Relaxed crystal structures

Co3RuAl4 (R-3m), relaxed in r2SCAN:
{"group": "R-3m", "cell": {"a": 4.054, "c": 19.902}, "sites": [["Co", "3a", 0, 0, 0], ["Ru", "3b", 0, 0, 0.5], ["Al", "6c", 0, 0, 0.1231], ["Co", "6c", 0, 0, 0.2521], ["Al", "6c", 0, 0, 0.3736]]}

ReCo3Al4 (R-3m), relaxed in r2SCAN:
{"group": "R-3m", "cell": {"a": 4.087, "c": 20.1}, "sites": [["Co", "3a", 0, 0, 0], ["Re", "3b", 0, 0, 0.5], ["Al", "6c", 0, 0, 0.1217], ["Co", "6c", 0, 0, 0.2526], ["Al", "6c", 0, 0, 0.3726]]}

Co3PtAl4 (R-3m), relaxed in r2SCAN:
{"group": "R-3m", "cell": {"a": 4.107, "c": 20.197}, "sites": [["Co", "3a", 0, 0, 0], ["Pt", "3b", 0, 0, 0.5], ["Al", "6c", 0, 0, 0.1199], ["Co", "6c", 0, 0, 0.2501], ["Al", "6c", 0, 0, 0.371]]}

Co3AlSi4 (R-3m), relaxed in r2SCAN:
{"group": "R-3m", "cell": {"a": 3.836, "c": 23.057}, "sites": [["Co", "3a", 0, 0, 0], ["Al", "3b", 0, 0, 0.5], ["Si", "6c", 0, 0, 0.0975], ["Co", "6c", 0, 0, 0.1998], ["Si", "6c", 0, 0, 0.3001]]}

Fe4Co3Pt (R-3m), relaxed in r2SCAN:
{"group": "R-3m", "cell": {"a": 4.101, "c": 20.1}, "sites": [["Co", "3a", 0, 0, 0], ["Pt", "3b", 0, 0, 0.5], ["Fe", "6c", 0, 0, 0.1193], ["Co", "6c", 0, 0, 0.2495], ["Fe", "6c", 0, 0, 0.3705]]}

MnFe3Co4 (R-3m), relaxed in r2SCAN:
{"group": "R-3m", "cell": {"a": 4.023, "c": 19.701}, "sites": [["Fe", "3a", 0, 0, 0], ["Mn", "3b", 0, 0, 0.5], ["Co", "6c", 0, 0, 0.1234], ["Fe", "6c", 0, 0, 0.2493], ["Co", "6c", 0, 0, 0.3734]]}

CrFe3Co4 (R-3m), relaxed in r2SCAN:
{"group": "R-3m", "cell": {"a": 4.026, "c": 19.66}, "sites": [["Fe", "3a", 0, 0, 0], ["Cr", "3b", 0, 0, 0.5], ["Co", "6c", 0, 0, 0.1238], ["Fe", "6c", 0, 0, 0.2492], ["Co", "6c", 0, 0, 0.3737]]}

Mn3FeCo4 (R-3m), relaxed in r2SCAN:
{"group": "R-3m", "cell": {"a": 4.015, "c": 19.711}, "sites": [["Mn", "3a", 0, 0, 0], ["Fe", "3b", 0, 0, 0.5], ["Co", "6c", 0, 0, 0.126], ["Mn", "6c", 0, 0, 0.2505], ["Co", "6c", 0, 0, 0.376]]}

Fe4Co3Ru (R-3m), relaxed in r2SCAN:
{"group": "R-3m", "cell": {"a": 4.074, "c": 19.958}, "sites": [["Co", "3a", 0, 0, 0], ["Ru", "3b", 0, 0, 0.5], ["Fe", "6c", 0, 0, 0.1224], ["Co", "6c", 0, 0, 0.2509], ["Fe", "6c", 0, 0, 0.3729]]}

VFe3Co4 (R-3m), relaxed in r2SCAN:
{"group": "R-3m", "cell": {"a": 4.038, "c": 19.704}, "sites": [["Fe", "3a", 0, 0, 0], ["V", "3b", 0, 0, 0.5], ["Co", "6c", 0, 0, 0.1246], ["Fe", "6c", 0, 0, 0.2502], ["Co", "6c", 0, 0, 0.3742]]}

MnFe3Co4 (R-3m), relaxed in r2SCAN:
{"group": "R-3m", "cell": {"a": 5.046, "c": 12.704}, "sites": [["Mn", "3a", 0, 0, 0], ["Co", "9e", 0.5, 0, 0], ["Co", "3b", 0, 0, 0.5], ["Fe", "9d", 0.5, 0, 0.5]]}
